Relaxed structures from a DFT study of Ta(CH2)(CH3) adsorbed on Al-terminated Al3Ta(110)

They can include metastable forms and reference structures, such as a clean host or a free molecule. Learned potentials proposed many of the starting structures, and made any amorphous part.

A slab (Al66C2H5Ta19), relaxed in rev-vdW-DF2 with the first 48 atoms held:
92
Lattice="10.8783 0 0 -2.7196 12.8247 0 0 0 25" pbc="T T F"
Al 1.36 2.138 6
Al 4.079 2.138 6
Al 6.799 2.138 6
Al 9.518 2.138 6
Al -1.36 6.412 6
Al 1.36 6.412 6
Al 4.079 6.412 6
Al 6.799 6.412 6
Al -1.36 10.687 6
Al 1.36 10.687 6
Al 4.079 10.687 6
Al 6.799 10.687 6
Al 0 0 7.36
Ta 2.72 0 7.36
Al 5.439 0 7.36
Ta 8.159 0 7.36
Ta 0 4.275 7.36
Al 2.72 4.275 7.36
Ta 5.439 4.275 7.36
Al 8.159 4.275 7.36
Al 0 8.55 7.36
Ta 2.72 8.55 7.36
Al 5.439 8.55 7.36
Ta 8.159 8.55 7.36
Al 1.36 2.138 8.72
Al 4.079 2.138 8.72
Al 6.799 2.138 8.72
Al 9.518 2.138 8.72
Al -1.36 6.412 8.72
Al 1.36 6.412 8.72
Al 4.079 6.412 8.72
Al 6.799 6.412 8.72
Al -1.36 10.687 8.72
Al 1.36 10.687 8.72
Al 4.079 10.687 8.72
Al 6.799 10.687 8.72
Ta 0 0 10.079
Al 2.72 0 10.079
Ta 5.439 0 10.079
Al 8.159 0 10.079
Al 0 4.275 10.079
Ta 2.72 4.275 10.079
Al 5.439 4.275 10.079
Ta 8.159 4.275 10.079
Ta 0 8.55 10.079
Al 2.72 8.55 10.079
Ta 5.439 8.55 10.079
Al 8.159 8.55 10.079
Al 1.357 2.131 11.417
Al 4.079 2.141 11.418
Al 9.518 2.139 11.417
Al 6.799 2.151 11.416
Al 1.36 6.408 11.405
Al 4.078 6.411 11.397
Al 6.791 6.405 11.422
Al 9.518 6.41 11.422
Al 1.358 10.697 11.387
Al 4.077 10.693 11.408
Al 6.796 10.681 11.443
Al -1.355 10.69 11.458
Ta 8.158 8.534 12.73
Ta 8.153 0.004 12.785
Ta -0.006 4.276 12.804
Ta 5.431 4.299 12.796
Ta 2.71 8.556 12.781
Ta 0.003 12.804 12.797
Al 0.003 8.576 12.914
Al 5.443 0.029 12.99
Al 2.71 4.265 13.004
Al 8.151 4.304 13.041
Al 5.432 8.557 12.983
Al 8.16 12.795 13.026
Al 1.353 6.422 14.044
Al 4.035 6.406 14.016
Al 1.394 10.714 14.008
Al 1.366 2.128 14.061
Al 4.074 2.139 14.056
Al 6.792 2.148 14.058
Al 9.511 2.138 14.053
Al -1.354 6.442 14.09
Al 4.067 10.7 14.052
Al 6.762 6.39 14.178
Al 6.737 10.757 14.186
Al -1.331 10.694 14.272
Ta 7.977 8.639 15.356
H -0.13 9.301 16.12
C -1.202 9.539 16.078
H 6.344 6.008 16.439
C 6.777 7.023 16.397
H 5.981 7.699 16.779
H -1.511 10.032 17.028
H 7.608 6.989 17.139

A slab (Al66C2H5Ta19), relaxed in rev-vdW-DF2 with the first 48 atoms held:
92
Lattice="10.8783 0 0 -2.7196 12.8247 0 0 0 25" pbc="T T F"
Al 1.36 2.138 6
Al 4.079 2.138 6
Al 6.799 2.138 6
Al 9.518 2.138 6
Al -1.36 6.412 6
Al 1.36 6.412 6
Al 4.079 6.412 6
Al 6.799 6.412 6
Al -1.36 10.687 6
Al 1.36 10.687 6
Al 4.079 10.687 6
Al 6.799 10.687 6
Al 0 0 7.36
Ta 2.72 0 7.36
Al 5.439 0 7.36
Ta 8.159 0 7.36
Ta 0 4.275 7.36
Al 2.72 4.275 7.36
Ta 5.439 4.275 7.36
Al 8.159 4.275 7.36
Al 0 8.55 7.36
Ta 2.72 8.55 7.36
Al 5.439 8.55 7.36
Ta 8.159 8.55 7.36
Al 1.36 2.138 8.72
Al 4.079 2.138 8.72
Al 6.799 2.138 8.72
Al 9.518 2.138 8.72
Al -1.36 6.412 8.72
Al 1.36 6.412 8.72
Al 4.079 6.412 8.72
Al 6.799 6.412 8.72
Al -1.36 10.687 8.72
Al 1.36 10.687 8.72
Al 4.079 10.687 8.72
Al 6.799 10.687 8.72
Ta 0 0 10.079
Al 2.72 0 10.079
Ta 5.439 0 10.079
Al 8.159 0 10.079
Al 0 4.275 10.079
Ta 2.72 4.275 10.079
Al 5.439 4.275 10.079
Ta 8.159 4.275 10.079
Ta 0 8.55 10.079
Al 2.72 8.55 10.079
Ta 5.439 8.55 10.079
Al 8.159 8.55 10.079
Al 1.361 2.141 11.417
Al 4.078 2.134 11.414
Al 6.797 2.133 11.411
Al 9.516 2.135 11.414
Al -1.358 6.41 11.385
Al 4.079 6.417 11.428
Al 6.802 6.411 11.406
Al -1.355 10.689 11.413
Al 4.081 10.693 11.416
Al 6.804 10.69 11.406
Al 1.357 6.407 11.456
Al 1.366 10.69 11.452
Ta 2.735 8.539 12.716
Ta 8.163 -0.001 12.781
Ta -0.014 4.293 12.792
Ta 5.433 4.273 12.791
Ta 8.166 8.548 12.788
Ta 0.001 12.814 12.802
Al 0.001 0.006 13.009
Al 2.709 4.3 13.02
Al 8.144 4.252 12.989
Al 0.014 8.526 12.956
Al 5.447 8.562 12.974
Al 2.72 12.817 12.996
Al 6.786 6.407 14.048
Al 9.461 6.385 14.004
Al 1.353 2.141 14.061
Al 4.074 2.135 14.054
Al 6.803 2.132 14.053
Al 9.525 2.148 14.054
Al 4.088 6.398 14.114
Al -1.36 10.686 14.056
Al 4.094 10.732 14.082
Al 6.812 10.692 14.051
Al 1.389 10.697 14.207
Al 1.301 6.365 14.258
Ta 2.719 8.471 15.436
C 1.113 7.396 16.13
H 0.04 7.641 16.145
H 5.434 8.767 16.476
C 4.387 8.667 16.8
H 1.377 6.774 17.009
H 4.137 9.56 17.416
H 4.322 7.786 17.471

A slab (Al66C2H5Ta19), relaxed in rev-vdW-DF2 with the first 48 atoms held:
92
Lattice="10.8783 0 0 -2.7196 12.8247 0 0 0 25" pbc="T T F"
Al 1.36 2.138 6
Al 4.079 2.138 6
Al 6.799 2.138 6
Al 9.518 2.138 6
Al -1.36 6.412 6
Al 1.36 6.412 6
Al 4.079 6.412 6
Al 6.799 6.412 6
Al -1.36 10.687 6
Al 1.36 10.687 6
Al 4.079 10.687 6
Al 6.799 10.687 6
Al 0 0 7.36
Ta 2.72 0 7.36
Al 5.439 0 7.36
Ta 8.159 0 7.36
Ta 0 4.275 7.36
Al 2.72 4.275 7.36
Ta 5.439 4.275 7.36
Al 8.159 4.275 7.36
Al 0 8.55 7.36
Ta 2.72 8.55 7.36
Al 5.439 8.55 7.36
Ta 8.159 8.55 7.36
Al 1.36 2.138 8.72
Al 4.079 2.138 8.72
Al 6.799 2.138 8.72
Al 9.518 2.138 8.72
Al -1.36 6.412 8.72
Al 1.36 6.412 8.72
Al 4.079 6.412 8.72
Al 6.799 6.412 8.72
Al -1.36 10.687 8.72
Al 1.36 10.687 8.72
Al 4.079 10.687 8.72
Al 6.799 10.687 8.72
Ta 0 0 10.079
Al 2.72 0 10.079
Ta 5.439 0 10.079
Al 8.159 0 10.079
Al 0 4.275 10.079
Ta 2.72 4.275 10.079
Al 5.439 4.275 10.079
Ta 8.159 4.275 10.079
Ta 0 8.55 10.079
Al 2.72 8.55 10.079
Ta 5.439 8.55 10.079
Al 8.159 8.55 10.079
Al 4.078 2.138 11.429
Al 6.795 2.143 11.414
Al 9.511 2.143 11.405
Al 1.363 6.402 11.414
Al 4.08 6.417 11.413
Al 6.789 6.414 11.41
Al 9.516 6.411 11.411
Al -1.365 10.68 11.398
Al 1.359 10.679 11.432
Al 4.088 10.688 11.424
Al 1.369 2.15 11.451
Al 6.807 10.699 11.469
Ta -0.008 12.794 12.744
Ta 8.149 0.008 12.777
Ta -0.019 4.264 12.787
Ta 5.42 4.274 12.789
Ta 2.727 8.544 12.806
Ta 8.155 8.54 12.753
Al -0.01 0.077 12.879
Al 2.71 4.268 12.988
Al 8.136 4.282 13
Al 0.012 8.505 12.976
Al 2.711 12.823 12.964
Al 5.452 8.587 13.054
Al 4.08 6.412 14.047
Al 6.799 6.424 14.048
Al 4.017 2.114 14.102
Al 6.755 2.133 14.056
Al 9.46 2.147 14.056
Al 1.343 6.397 14.06
Al 9.501 6.41 14.055
Al -1.394 10.502 14.076
Al 1.335 10.697 14.106
Al 4.078 10.716 14.074
Al 6.844 10.764 14.236
Al 1.296 2.278 14.271
Ta -0.633 12.74 15.336
C 8.414 11.438 15.594
H 8.047 12.497 15.728
H 2.063 12.799 16.493
H 8.368 10.912 16.565
C 0.994 12.784 16.759
H 3.514 0.852 17.39
H 0.823 11.889 17.395

A slab (Al66C2H5Ta19), relaxed in rev-vdW-DF2 with the first 48 atoms held:
92
Lattice="10.8783 0 0 -2.7196 12.8247 0 0 0 25" pbc="T T F"
Al 1.36 2.138 6
Al 4.079 2.138 6
Al 6.799 2.138 6
Al 9.518 2.138 6
Al -1.36 6.412 6
Al 1.36 6.412 6
Al 4.079 6.412 6
Al 6.799 6.412 6
Al -1.36 10.687 6
Al 1.36 10.687 6
Al 4.079 10.687 6
Al 6.799 10.687 6
Al 0 0 7.36
Ta 2.72 0 7.36
Al 5.439 0 7.36
Ta 8.159 0 7.36
Ta 0 4.275 7.36
Al 2.72 4.275 7.36
Ta 5.439 4.275 7.36
Al 8.159 4.275 7.36
Al 0 8.55 7.36
Ta 2.72 8.55 7.36
Al 5.439 8.55 7.36
Ta 8.159 8.55 7.36
Al 1.36 2.138 8.72
Al 4.079 2.138 8.72
Al 6.799 2.138 8.72
Al 9.518 2.138 8.72
Al -1.36 6.412 8.72
Al 1.36 6.412 8.72
Al 4.079 6.412 8.72
Al 6.799 6.412 8.72
Al -1.36 10.687 8.72
Al 1.36 10.687 8.72
Al 4.079 10.687 8.72
Al 6.799 10.687 8.72
Ta 0 0 10.079
Al 2.72 0 10.079
Ta 5.439 0 10.079
Al 8.159 0 10.079
Al 0 4.275 10.079
Ta 2.72 4.275 10.079
Al 5.439 4.275 10.079
Ta 8.159 4.275 10.079
Ta 0 8.55 10.079
Al 2.72 8.55 10.079
Ta 5.439 8.55 10.079
Al 8.159 8.55 10.079
Al 1.359 2.146 11.409
Al 6.8 2.146 11.403
Al 9.517 2.14 11.393
Al 1.362 6.407 11.419
Al 4.078 6.405 11.416
Al 6.794 6.41 11.416
Al 9.515 6.417 11.416
Al -1.364 10.683 11.436
Al 1.357 10.676 11.425
Al 4.075 10.682 11.408
Al 6.802 10.686 11.414
Al 4.086 2.141 11.47
Ta -0.016 12.823 12.703
Ta 8.158 0.008 12.781
Ta -0.009 4.261 12.799
Ta 5.439 4.268 12.788
Ta 2.719 8.556 12.791
Ta 8.157 8.559 12.791
Al 5.44 0.007 12.949
Al 2.731 4.249 13.044
Al 8.143 4.293 12.993
Al 5.435 8.541 12.995
Al 0.004 8.568 12.97
Al 8.143 12.821 13.024
Al 6.772 2.141 14.047
Al 9.457 2.16 14.008
Al 4.091 10.683 14.044
Al 1.356 6.418 14.061
Al 4.071 6.413 14.055
Al 6.793 6.41 14.051
Al 9.514 6.413 14.059
Al 1.426 10.701 14.147
Al 6.757 10.678 14.062
Al 4.082 2.076 14.241
Al 1.318 2.213 14.166
Al -1.45 10.594 14.209
Ta -0.284 12.791 15.269
C 0.145 10.803 15.835
H 0.168 9.733 16.083
C 1.234 1.564 16.349
H 0.875 2.61 16.377
H 0.39 0.952 16.723
H 0.218 11.326 16.837
H 2.063 1.558 17.094

A slab (Al66C2H5Ta19), relaxed in rev-vdW-DF2 with the first 48 atoms held:
92
Lattice="10.8783 0 0 -2.7196 12.8247 0 0 0 25" pbc="T T F"
Al 1.36 2.138 6
Al 4.079 2.138 6
Al 6.799 2.138 6
Al 9.518 2.138 6
Al -1.36 6.412 6
Al 1.36 6.412 6
Al 4.079 6.412 6
Al 6.799 6.412 6
Al -1.36 10.687 6
Al 1.36 10.687 6
Al 4.079 10.687 6
Al 6.799 10.687 6
Al 0 0 7.36
Ta 2.72 0 7.36
Al 5.439 0 7.36
Ta 8.159 0 7.36
Ta 0 4.275 7.36
Al 2.72 4.275 7.36
Ta 5.439 4.275 7.36
Al 8.159 4.275 7.36
Al 0 8.55 7.36
Ta 2.72 8.55 7.36
Al 5.439 8.55 7.36
Ta 8.159 8.55 7.36
Al 1.36 2.138 8.72
Al 4.079 2.138 8.72
Al 6.799 2.138 8.72
Al 9.518 2.138 8.72
Al -1.36 6.412 8.72
Al 1.36 6.412 8.72
Al 4.079 6.412 8.72
Al 6.799 6.412 8.72
Al -1.36 10.687 8.72
Al 1.36 10.687 8.72
Al 4.079 10.687 8.72
Al 6.799 10.687 8.72
Ta 0 0 10.079
Al 2.72 0 10.079
Ta 5.439 0 10.079
Al 8.159 0 10.079
Al 0 4.275 10.079
Ta 2.72 4.275 10.079
Al 5.439 4.275 10.079
Ta 8.159 4.275 10.079
Ta 0 8.55 10.079
Al 2.72 8.55 10.079
Ta 5.439 8.55 10.079
Al 8.159 8.55 10.079
Al 1.36 2.142 11.417
Al 4.077 2.133 11.414
Al 6.797 2.133 11.411
Al 9.515 2.135 11.414
Al -1.358 6.41 11.385
Al 4.078 6.417 11.428
Al 6.801 6.41 11.406
Al -1.355 10.688 11.413
Al 4.081 10.693 11.416
Al 6.804 10.69 11.406
Al 1.356 6.407 11.456
Al 1.366 10.69 11.452
Ta 2.734 8.539 12.716
Ta 8.162 -0.001 12.781
Ta -0.016 4.293 12.792
Ta 5.432 4.273 12.791
Ta 8.165 8.548 12.787
Ta 0 12.814 12.802
Al 0 0.006 13.009
Al 2.708 4.3 13.02
Al 8.142 4.252 12.989
Al 0.013 8.526 12.955
Al 5.446 8.562 12.974
Al 2.719 12.816 12.995
Al 6.784 6.406 14.049
Al 9.46 6.385 14.004
Al 1.352 2.141 14.061
Al 4.073 2.135 14.053
Al 6.801 2.132 14.053
Al 9.524 2.148 14.054
Al 4.086 6.399 14.114
Al -1.362 10.686 14.056
Al 4.092 10.732 14.082
Al 6.811 10.692 14.05
Al 1.387 10.698 14.208
Al 1.299 6.363 14.259
Ta 2.714 8.472 15.438
C 1.104 7.399 16.127
H 0.032 7.647 16.138
H 5.429 8.758 16.474
C 4.383 8.661 16.803
H 1.361 6.778 17.009
H 4.139 9.548 17.43
H 4.323 7.771 17.464
